Relaxed structures: Cu7In3 with Ag on 6 of 28 Cu sites and Zn on 2 of 12 In sites

The cell and atoms relaxed within their starting symmetry. The learned potential PET-MAD chose the sites of any additives.

The crystal (Ag6Cu22In10Zn2), relaxed in r2SCAN:
{"group": "P-1", "cell": {"a": 6.85, "b": 9.09, "c": 10.096, "alpha": 73.63, "beta": 83.85, "gamma": 89.56}, "sites": [["Ag", "2i", 0.3073, 0.1469, 0.0682], ["Ag", "2i", 0.3483, 0.0079, 0.8315], ["Ag", "2i", 0.449, 0.6904, 0.3551], ["Cu", "1a", 0, 0, 0], ["Cu", "1b", 0, 0, 0.5], ["Cu", "2i", 0.0295, 0.9743, 0.2583], ["Cu", "2i", 0.0659, 0.7677, 0.9038], ["Cu", "2i", 0.122, 0.2384, 0.3054], ["Cu", "2i", 0.1348, 0.5299, 0.3161], ["Cu", "2i", 0.1595, 0.5762, 0.7653], ["Cu", "2i", 0.2083, 0.4553, 0.5575], ["Cu", "2i", 0.2441, 0.8553, 0.6562], ["Cu", "2i", 0.2526, 0.1588, 0.5704], ["Cu", "2i", 0.4163, 0.693, 0.8743], ["Cu", "2i", 0.462, 0.4158, 0.8742], ["In", "2i", 0.1344, 0.2729, 0.8111], ["In", "2i", 0.1985, 0.4685, 0.0672], ["In", "2i", 0.2977, 0.8172, 0.105], ["In", "2i", 0.3709, 0.0021, 0.3791], ["In", "2i", 0.471, 0.3631, 0.3692], ["Zn", "2i", 0.0753, 0.7185, 0.4842]]}
